Relaxed structures from a DFT study of interstitial Li at the threading edge (a-type) dislocation in GaN (P63mc)

They can include metastable forms and reference structures, such as a clean host or a free molecule. Learned potentials proposed many of the starting structures, and made any amorphous part.

The defect in the perfect supercell (Ga336LiN336), relaxed in r2SCAN:
673
Lattice="17.5099 -19.2996 0 20.6935 19.2996 0 0 0 10.3674" pbc="T T T"
Ga 22.308 -14.707 0.003
Ga 15.91 -9.17 0.003
Ga 19.11 -9.169 0.003
Ga 3.197 1.82 0.002
Ga 35.006 1.82 0.003
Ga 33.406 4.592 0.003
Ga 15.849 -14.745 0.06
Ga 19.17 -14.745 0.06
Ga 17.51 -11.868 0.06
N 17.51 -17.457 1.948
N 14.33 -11.95 1.948
N 11.141 -11.947 1.948
N 20.689 -11.95 1.948
N 23.879 -11.947 1.948
N 9.55 -9.19 1.947
N 12.733 -9.19 1.948
N 22.287 -9.189 1.948
N 25.47 -9.19 1.947
N 7.958 -6.434 1.947
N 11.142 -6.433 1.948
N 14.325 -6.431 1.949
N 20.695 -6.431 1.949
N 23.878 -6.432 1.947
N 27.062 -6.433 1.947
N 30.245 -6.434 1.947
N 6.367 -3.678 1.948
N 9.551 -3.676 1.947
N 12.734 -3.675 1.948
N 15.918 -3.674 1.948
N 19.102 -3.674 1.948
N 22.286 -3.675 1.948
N 25.469 -3.676 1.947
N 28.653 -3.677 1.947
N 31.836 -3.678 1.947
N 1.592 -0.921 1.948
N 4.777 -0.922 1.949
N 7.96 -0.92 1.948
N 11.143 -0.919 1.948
N 14.327 -0.918 1.947
N 17.51 -0.918 1.947
N 20.694 -0.918 1.947
N 23.877 -0.918 1.947
N 27.06 -0.919 1.947
N 30.244 -0.92 1.948
N 33.427 -0.922 1.949
N 36.611 -0.921 1.948
N 9.552 1.838 1.948
N 12.735 1.838 1.947
N 15.919 1.839 1.947
N 19.102 1.839 1.947
N 22.285 1.838 1.947
N 25.468 1.838 1.947
N 28.651 1.838 1.948
N 7.962 4.595 1.949
N 11.145 4.595 1.947
N 14.327 4.595 1.947
N 17.51 4.595 1.947
N 20.693 4.595 1.947
N 23.876 4.595 1.947
N 27.059 4.595 1.947
N 30.242 4.595 1.949
N 9.553 7.353 1.947
N 12.736 7.352 1.947
N 15.919 7.352 1.946
N 19.102 7.352 1.946
N 22.285 7.352 1.946
N 25.468 7.352 1.947
N 28.651 7.352 1.947
N 11.144 10.109 1.947
N 14.327 10.109 1.947
N 17.51 10.108 1.946
N 20.693 10.108 1.946
N 23.876 10.108 1.947
N 27.06 10.109 1.947
N 15.918 12.865 1.947
N 19.101 12.865 1.947
N 22.285 12.865 1.947
N 25.468 12.865 1.947
N 17.51 15.621 1.947
N 20.693 15.622 1.947
N 23.877 15.621 1.947
N 15.912 -14.709 1.983
N 19.108 -14.708 1.983
N 22.289 -14.707 1.954
N 17.51 -11.94 1.983
N 15.919 -9.187 1.954
N 19.101 -9.186 1.954
N 17.51 -6.431 1.951
N 3.187 1.836 1.954
N 6.369 1.837 1.951
N 31.834 1.837 1.951
N 35.016 1.836 1.954
N 33.425 4.592 1.954
Ga 14.308 -15.635 2.609
Ga 17.51 -15.632 2.609
Ga 20.712 -15.634 2.609
Ga 12.726 -12.868 2.585
Ga 15.911 -12.862 2.608
Ga 19.109 -12.862 2.608
Ga 22.294 -12.867 2.584
Ga 11.138 -10.107 2.587
Ga 14.323 -10.102 2.584
Ga 17.51 -10.088 2.609
Ga 20.697 -10.102 2.584
Ga 23.882 -10.107 2.587
Ga 27.064 -10.109 2.586
Ga 9.549 -7.351 2.586
Ga 25.471 -7.351 2.586
Ga 28.654 -7.352 2.586
Ga 12.732 -7.348 2.587
Ga 15.916 -7.342 2.591
Ga 19.104 -7.342 2.591
Ga 22.288 -7.347 2.587
Ga 4.776 -4.598 2.586
Ga 7.96 -4.596 2.586
Ga 11.142 -4.593 2.586
Ga 14.326 -4.59 2.587
Ga 17.51 -4.589 2.588
Ga 20.695 -4.59 2.587
Ga 23.878 -4.593 2.586
Ga 27.061 -4.595 2.586
Ga 30.243 -4.597 2.586
Ga 3.186 -1.843 2.586
Ga 6.37 -1.842 2.587
Ga 9.553 -1.839 2.586
Ga 12.735 -1.836 2.586
Ga 15.919 -1.835 2.586
Ga 19.102 -1.835 2.586
Ga 22.286 -1.836 2.586
Ga 25.468 -1.837 2.586
Ga 28.65 -1.84 2.586
Ga 31.832 -1.842 2.587
Ga 35.017 -1.844 2.586
Ga 1.597 0.912 2.584
Ga 4.783 0.912 2.591
Ga 7.964 0.917 2.588
Ga 11.146 0.919 2.586
Ga 14.328 0.92 2.586
Ga 17.511 0.921 2.586
Ga 20.693 0.921 2.586
Ga 23.876 0.92 2.586
Ga 27.058 0.918 2.586
Ga 30.239 0.916 2.588
Ga 33.42 0.912 2.591
Ga 36.607 0.912 2.584
Ga 6.377 3.673 2.591
Ga 9.556 3.675 2.587
Ga 12.737 3.676 2.586
Ga 15.919 3.677 2.586
Ga 19.102 3.677 2.585
Ga 22.284 3.676 2.586
Ga 25.466 3.676 2.586
Ga 28.647 3.675 2.587
Ga 31.826 3.673 2.591
Ga 7.965 6.433 2.586
Ga 11.146 6.433 2.586
Ga 14.328 6.433 2.585
Ga 17.51 6.433 2.585
Ga 20.693 6.433 2.585
Ga 23.875 6.433 2.585
Ga 27.057 6.433 2.586
Ga 30.238 6.433 2.587
Ga 12.736 9.19 2.586
Ga 15.919 9.189 2.585
Ga 19.101 9.189 2.585
Ga 22.284 9.189 2.585
Ga 25.467 9.189 2.586
Ga 28.649 9.19 2.586
Ga 14.326 11.946 2.585
Ga 17.51 11.945 2.585
Ga 20.693 11.945 2.585
Ga 23.877 11.945 2.586
Ga 27.06 11.946 2.586
Ga 15.917 14.701 2.586
Ga 19.101 14.7 2.586
Ga 22.285 14.701 2.586
Ga 20.693 17.456 2.587
N 12.726 -12.868 4.537
N 22.294 -12.868 4.537
N 11.141 -10.109 4.54
N 14.324 -10.102 4.537
N 20.696 -10.101 4.537
N 23.879 -10.108 4.54
N 27.062 -10.109 4.539
N 9.55 -7.352 4.539
N 25.47 -7.351 4.539
N 28.653 -7.352 4.539
N 12.733 -7.349 4.539
N 15.918 -7.35 4.544
N 19.102 -7.349 4.544
N 22.287 -7.348 4.539
N 4.776 -4.597 4.539
N 7.96 -4.596 4.539
N 11.143 -4.593 4.539
N 14.326 -4.593 4.54
N 17.51 -4.593 4.541
N 20.694 -4.593 4.54
N 23.878 -4.593 4.539
N 27.061 -4.595 4.539
N 30.244 -4.596 4.539
N 3.186 -1.842 4.539
N 6.369 -1.839 4.54
N 9.552 -1.838 4.539
N 12.735 -1.837 4.539
N 15.919 -1.837 4.539
N 19.102 -1.836 4.539
N 22.285 -1.837 4.539
N 25.468 -1.837 4.539
N 28.651 -1.839 4.539
N 31.834 -1.84 4.54
N 35.017 -1.842 4.539
N 1.597 0.912 4.537
N 4.778 0.917 4.544
N 7.961 0.918 4.541
N 11.144 0.919 4.539
N 14.327 0.92 4.539
N 17.51 0.92 4.539
N 20.693 0.92 4.539
N 23.876 0.919 4.539
N 27.059 0.919 4.539
N 30.242 0.918 4.541
N 33.426 0.917 4.544
N 36.606 0.912 4.537
N 6.37 3.675 4.544
N 9.553 3.676 4.54
N 12.736 3.676 4.539
N 15.919 3.676 4.538
N 19.102 3.676 4.538
N 22.285 3.676 4.538
N 25.467 3.676 4.539
N 28.65 3.675 4.54
N 31.833 3.675 4.544
N 7.963 6.433 4.539
N 11.145 6.433 4.539
N 14.328 6.433 4.538
N 17.51 6.433 4.538
N 20.693 6.433 4.538
N 23.876 6.433 4.538
N 27.058 6.433 4.539
N 30.24 6.432 4.539
N 12.735 9.19 4.538
N 15.918 9.19 4.538
N 19.102 9.189 4.538
N 22.285 9.189 4.538
N 25.468 9.19 4.538
N 28.651 9.19 4.539
N 14.326 11.946 4.538
N 17.509 11.946 4.538
N 20.693 11.946 4.538
N 23.877 11.946 4.538
N 27.061 11.947 4.539
N 15.917 14.702 4.539
N 19.101 14.702 4.539
N 22.286 14.702 4.539
N 20.693 17.458 4.54
N 14.324 -15.625 4.558
N 17.51 -15.629 4.562
N 20.696 -15.625 4.558
N 15.913 -12.864 4.562
N 19.106 -12.864 4.562
N 17.51 -10.106 4.558
Ga 17.51 -17.489 5.16
Ga 15.913 -14.708 5.186
Ga 19.107 -14.708 5.186
Ga 22.295 -14.704 5.184
Ga 11.131 -11.945 5.177
Ga 14.303 -11.934 5.16
Ga 17.51 -11.942 5.186
Ga 20.717 -11.934 5.16
Ga 23.889 -11.944 5.177
Ga 9.545 -9.188 5.178
Ga 12.726 -9.182 5.177
Ga 15.913 -9.182 5.184
Ga 19.107 -9.182 5.184
Ga 22.294 -9.182 5.177
Ga 25.474 -9.187 5.178
Ga 7.957 -6.433 5.178
Ga 11.139 -6.429 5.178
Ga 14.323 -6.428 5.179
Ga 17.51 -6.427 5.181
Ga 20.697 -6.427 5.179
Ga 23.881 -6.429 5.178
Ga 27.063 -6.432 5.178
Ga 30.245 -6.434 5.177
Ga 6.368 -3.679 5.178
Ga 9.55 -3.675 5.178
Ga 12.734 -3.673 5.178
Ga 15.918 -3.672 5.179
Ga 19.103 -3.672 5.179
Ga 22.287 -3.673 5.178
Ga 25.47 -3.674 5.178
Ga 28.652 -3.677 5.178
Ga 31.835 -3.679 5.178
Ga 1.595 -0.931 5.177
Ga 4.778 -0.925 5.179
Ga 7.961 -0.921 5.179
Ga 11.144 -0.918 5.178
Ga 14.327 -0.917 5.178
Ga 17.51 -0.917 5.178
Ga 20.694 -0.917 5.178
Ga 23.877 -0.918 5.178
Ga 27.059 -0.919 5.178
Ga 30.242 -0.921 5.179
Ga 33.425 -0.925 5.179
Ga 36.608 -0.931 5.177
Ga 3.188 1.829 5.184
Ga 6.372 1.835 5.181
Ga 9.554 1.837 5.179
Ga 12.737 1.839 5.178
Ga 15.919 1.839 5.178
Ga 19.102 1.839 5.177
Ga 22.285 1.839 5.177
Ga 25.467 1.838 5.178
Ga 28.649 1.837 5.179
Ga 31.831 1.835 5.181
Ga 35.015 1.829 5.184
Ga 7.966 4.595 5.179
Ga 11.147 4.595 5.178
Ga 14.328 4.595 5.177
Ga 17.511 4.595 5.177
Ga 20.693 4.595 5.177
Ga 23.875 4.595 5.177
Ga 27.057 4.595 5.178
Ga 30.238 4.595 5.179
Ga 33.418 4.595 5.184
Ga 9.557 7.353 5.178
Ga 12.738 7.352 5.177
Ga 15.919 7.352 5.177
Ga 19.102 7.351 5.177
Ga 22.284 7.351 5.177
Ga 25.466 7.352 5.177
Ga 28.646 7.353 5.178
Ga 11.146 10.11 5.177
Ga 14.328 10.108 5.177
Ga 17.51 10.108 5.177
Ga 20.693 10.107 5.177
Ga 23.876 10.108 5.177
Ga 27.058 10.109 5.177
Ga 15.918 12.863 5.177
Ga 19.101 12.863 5.177
Ga 22.285 12.863 5.177
Ga 25.468 12.864 5.177
Ga 17.508 15.617 5.178
Ga 20.693 15.617 5.178
Ga 23.878 15.617 5.178
N 17.51 -17.518 7.116
N 22.285 -14.703 7.138
N 11.13 -11.945 7.131
N 14.278 -11.92 7.116
N 20.742 -11.92 7.116
N 23.89 -11.944 7.131
N 9.547 -9.189 7.131
N 12.725 -9.181 7.131
N 15.917 -9.191 7.138
N 19.103 -9.191 7.138
N 22.294 -9.181 7.131
N 25.473 -9.188 7.131
N 7.957 -6.433 7.131
N 11.139 -6.43 7.131
N 14.325 -6.431 7.133
N 17.51 -6.432 7.134
N 20.695 -6.431 7.133
N 23.881 -6.429 7.131
N 27.063 -6.432 7.131
N 30.245 -6.434 7.13
N 6.367 -3.677 7.131
N 9.55 -3.675 7.131
N 12.734 -3.675 7.131
N 15.918 -3.675 7.132
N 19.102 -3.675 7.132
N 22.286 -3.674 7.131
N 25.47 -3.675 7.131
N 28.653 -3.676 7.131
N 31.836 -3.678 7.131
N 1.595 -0.932 7.131
N 4.776 -0.921 7.133
N 7.959 -0.919 7.132
N 11.143 -0.919 7.131
N 14.327 -0.918 7.131
N 17.51 -0.918 7.131
N 20.694 -0.918 7.131
N 23.877 -0.918 7.131
N 27.061 -0.919 7.131
N 30.244 -0.92 7.132
N 33.427 -0.922 7.133
N 36.608 -0.932 7.131
N 3.182 1.837 7.138
N 6.368 1.837 7.134
N 9.552 1.838 7.132
N 12.736 1.838 7.131
N 15.919 1.838 7.131
N 19.102 1.839 7.13
N 22.285 1.838 7.13
N 25.468 1.838 7.131
N 28.651 1.838 7.132
N 31.835 1.837 7.134
N 35.021 1.837 7.138
N 7.962 4.595 7.133
N 11.145 4.595 7.131
N 14.327 4.595 7.13
N 17.51 4.595 7.13
N 20.693 4.595 7.13
N 23.876 4.595 7.13
N 27.059 4.595 7.131
N 30.242 4.595 7.133
N 33.428 4.596 7.138
N 9.556 7.353 7.131
N 12.737 7.352 7.13
N 15.919 7.352 7.13
N 19.102 7.351 7.13
N 22.284 7.352 7.13
N 25.466 7.352 7.13
N 28.647 7.353 7.131
N 11.145 10.11 7.13
N 14.327 10.108 7.13
N 17.51 10.108 7.13
N 20.693 10.108 7.13
N 23.876 10.108 7.13
N 27.059 10.109 7.13
N 15.918 12.864 7.13
N 19.101 12.863 7.13
N 22.285 12.864 7.13
N 25.468 12.864 7.13
N 17.508 15.618 7.131
N 20.693 15.618 7.131
N 23.878 15.618 7.131
N 15.93 -14.698 7.157
N 19.09 -14.698 7.157
N 17.51 -11.961 7.157
Ga 17.51 -15.724 7.705
Ga 15.832 -12.817 7.705
Ga 19.188 -12.817 7.705
Ga 14.318 -15.629 7.778
Ga 20.702 -15.628 7.778
Ga 12.704 -12.867 7.775
Ga 22.316 -12.867 7.775
Ga 11.134 -10.105 7.77
Ga 14.311 -10.083 7.775
Ga 17.51 -10.1 7.778
Ga 20.709 -10.082 7.775
Ga 23.886 -10.104 7.77
Ga 27.066 -10.108 7.77
Ga 9.548 -7.35 7.77
Ga 28.654 -7.352 7.769
Ga 12.729 -7.342 7.771
Ga 15.917 -7.343 7.772
Ga 19.103 -7.343 7.772
Ga 22.291 -7.342 7.771
Ga 25.472 -7.349 7.77
Ga 4.777 -4.6 7.77
Ga 7.959 -4.596 7.77
Ga 11.141 -4.591 7.77
Ga 14.326 -4.59 7.771
Ga 17.51 -4.589 7.771
Ga 20.695 -4.59 7.77
Ga 23.879 -4.591 7.77
Ga 27.061 -4.594 7.769
Ga 30.243 -4.597 7.769
Ga 3.189 -1.849 7.771
Ga 6.371 -1.841 7.77
Ga 9.553 -1.838 7.77
Ga 12.735 -1.836 7.77
Ga 15.919 -1.835 7.77
Ga 19.102 -1.835 7.77
Ga 22.286 -1.835 7.77
Ga 25.468 -1.837 7.77
Ga 28.65 -1.839 7.77
Ga 31.832 -1.842 7.77
Ga 35.014 -1.849 7.771
Ga 1.607 0.892 7.775
Ga 4.783 0.913 7.772
Ga 7.964 0.917 7.771
Ga 11.145 0.919 7.77
Ga 14.328 0.92 7.77
Ga 17.511 0.921 7.769
Ga 20.693 0.921 7.769
Ga 23.876 0.92 7.769
Ga 27.058 0.918 7.77
Ga 30.239 0.916 7.771
Ga 33.42 0.913 7.772
Ga 36.596 0.892 7.775
Ga 6.376 3.673 7.772
Ga 9.556 3.675 7.77
Ga 12.737 3.676 7.769
Ga 15.919 3.677 7.769
Ga 19.102 3.677 7.769
Ga 22.284 3.676 7.769
Ga 25.466 3.676 7.769
Ga 28.647 3.674 7.77
Ga 31.827 3.672 7.772
Ga 7.971 6.433 7.771
Ga 11.148 6.433 7.77
Ga 14.329 6.433 7.769
Ga 17.511 6.433 7.769
Ga 20.693 6.433 7.769
Ga 23.875 6.433 7.769
Ga 27.055 6.433 7.77
Ga 30.232 6.433 7.771
Ga 12.737 9.19 7.769
Ga 15.919 9.189 7.769
Ga 19.101 9.189 7.769
Ga 22.284 9.189 7.769
Ga 25.466 9.189 7.769
Ga 28.648 9.191 7.77
Ga 14.326 11.945 7.769
Ga 17.509 11.944 7.769
Ga 20.693 11.944 7.769
Ga 23.877 11.945 7.769
Ga 27.059 11.946 7.769
Ga 15.916 14.699 7.77
Ga 19.1 14.699 7.769
Ga 22.286 14.699 7.769
Ga 20.693 17.451 7.77
Li 17.51 -13.786 8.987
N 14.304 -15.637 9.733
N 17.51 -15.59 9.714
N 20.716 -15.636 9.733
N 12.74 -12.869 9.727
N 15.947 -12.883 9.713
N 19.072 -12.884 9.713
N 22.28 -12.869 9.727
N 11.143 -10.11 9.723
N 14.331 -10.113 9.727
N 17.51 -10.084 9.733
N 20.689 -10.113 9.727
N 23.877 -10.109 9.723
N 27.061 -10.109 9.723
N 9.551 -7.353 9.723
N 12.735 -7.353 9.724
N 22.285 -7.352 9.724
N 25.469 -7.352 9.723
N 28.652 -7.353 9.722
N 15.917 -7.344 9.725
N 19.104 -7.344 9.725
N 4.776 -4.596 9.723
N 7.96 -4.596 9.723
N 11.143 -4.595 9.723
N 14.326 -4.592 9.723
N 17.51 -4.591 9.724
N 20.695 -4.591 9.723
N 23.877 -4.595 9.723
N 27.06 -4.595 9.723
N 30.243 -4.597 9.723
N 3.184 -1.838 9.724
N 6.37 -1.841 9.723
N 9.552 -1.839 9.723
N 12.735 -1.837 9.723
N 15.919 -1.836 9.723
N 19.102 -1.836 9.723
N 22.285 -1.836 9.723
N 25.468 -1.838 9.723
N 28.651 -1.839 9.723
N 31.833 -1.841 9.723
N 35.02 -1.838 9.724
N 1.591 0.925 9.727
N 4.782 0.913 9.725
N 7.962 0.917 9.724
N 11.145 0.919 9.723
N 14.327 0.92 9.723
N 17.51 0.92 9.723
N 20.693 0.92 9.722
N 23.876 0.92 9.722
N 27.059 0.918 9.723
N 30.241 0.917 9.724
N 33.421 0.913 9.725
N 36.612 0.925 9.727
N 6.376 3.673 9.725
N 9.555 3.675 9.723
N 12.736 3.676 9.723
N 15.919 3.676 9.722
N 19.102 3.676 9.722
N 22.285 3.676 9.722
N 25.467 3.676 9.723
N 28.649 3.675 9.723
N 31.828 3.673 9.725
N 7.959 6.433 9.724
N 11.144 6.433 9.723
N 14.327 6.433 9.722
N 17.51 6.433 9.722
N 20.693 6.433 9.722
N 23.876 6.433 9.722
N 27.06 6.433 9.723
N 30.244 6.433 9.724
N 12.735 9.19 9.722
N 15.918 9.19 9.722
N 19.102 9.19 9.722
N 22.285 9.19 9.722
N 25.468 9.19 9.722
N 28.652 9.19 9.723
N 14.326 11.947 9.722
N 17.51 11.946 9.722
N 20.693 11.946 9.722
N 23.877 11.946 9.722
N 27.061 11.947 9.723
N 15.918 14.703 9.723
N 19.101 14.703 9.723
N 22.285 14.703 9.723
N 20.693 17.461 9.723
Ga 17.51 -17.46 10.364
Ga 11.138 -11.945 10.363
Ga 14.328 -11.949 10.363
Ga 20.691 -11.949 10.363
Ga 23.882 -11.944 10.363
Ga 9.547 -9.189 10.362
Ga 12.729 -9.188 10.363
Ga 22.291 -9.188 10.363
Ga 25.473 -9.188 10.362
Ga 7.958 -6.434 10.362
Ga 11.14 -6.431 10.362
Ga 14.322 -6.425 10.364
Ga 17.51 -6.424 10.365
Ga 20.698 -6.425 10.364
Ga 23.88 -6.431 10.362
Ga 27.062 -6.433 10.361
Ga 30.245 -6.435 10.361
Ga 6.368 -3.68 10.362
Ga 9.551 -3.676 10.362
Ga 12.733 -3.673 10.362
Ga 15.918 -3.671 10.363
Ga 19.103 -3.671 10.362
Ga 22.287 -3.672 10.362
Ga 25.47 -3.675 10.361
Ga 28.652 -3.677 10.361
Ga 31.834 -3.68 10.362
Ga 1.591 -0.925 10.363
Ga 4.78 -0.927 10.364
Ga 7.962 -0.921 10.363
Ga 11.144 -0.918 10.362
Ga 14.327 -0.917 10.362
Ga 17.51 -0.916 10.362
Ga 20.694 -0.917 10.361
Ga 23.877 -0.918 10.361
Ga 27.059 -0.92 10.362
Ga 30.241 -0.922 10.362
Ga 33.423 -0.927 10.364
Ga 36.612 -0.925 10.363
Ga 6.375 1.834 10.365
Ga 9.555 1.837 10.362
Ga 12.737 1.839 10.362
Ga 15.919 1.839 10.361
Ga 19.102 1.839 10.361
Ga 22.285 1.839 10.361
Ga 25.467 1.838 10.361
Ga 28.648 1.837 10.362
Ga 31.828 1.833 10.365
Ga 7.969 4.595 10.364
Ga 11.147 4.595 10.362
Ga 14.328 4.596 10.361
Ga 17.511 4.596 10.361
Ga 20.693 4.595 10.361
Ga 23.875 4.595 10.361
Ga 27.056 4.595 10.362
Ga 30.235 4.594 10.364
Ga 9.555 7.353 10.362
Ga 12.737 7.352 10.361
Ga 15.919 7.352 10.361
Ga 19.102 7.352 10.361
Ga 22.284 7.352 10.361
Ga 25.466 7.352 10.361
Ga 28.649 7.353 10.362
Ga 11.145 10.11 10.361
Ga 14.327 10.108 10.361
Ga 17.51 10.108 10.361
Ga 20.693 10.108 10.361
Ga 23.876 10.108 10.361
Ga 27.058 10.109 10.361
Ga 15.918 12.864 10.361
Ga 19.101 12.863 10.361
Ga 22.285 12.863 10.361
Ga 25.468 12.864 10.361
Ga 17.509 15.619 10.362
Ga 20.693 15.618 10.362
Ga 23.877 15.619 10.362
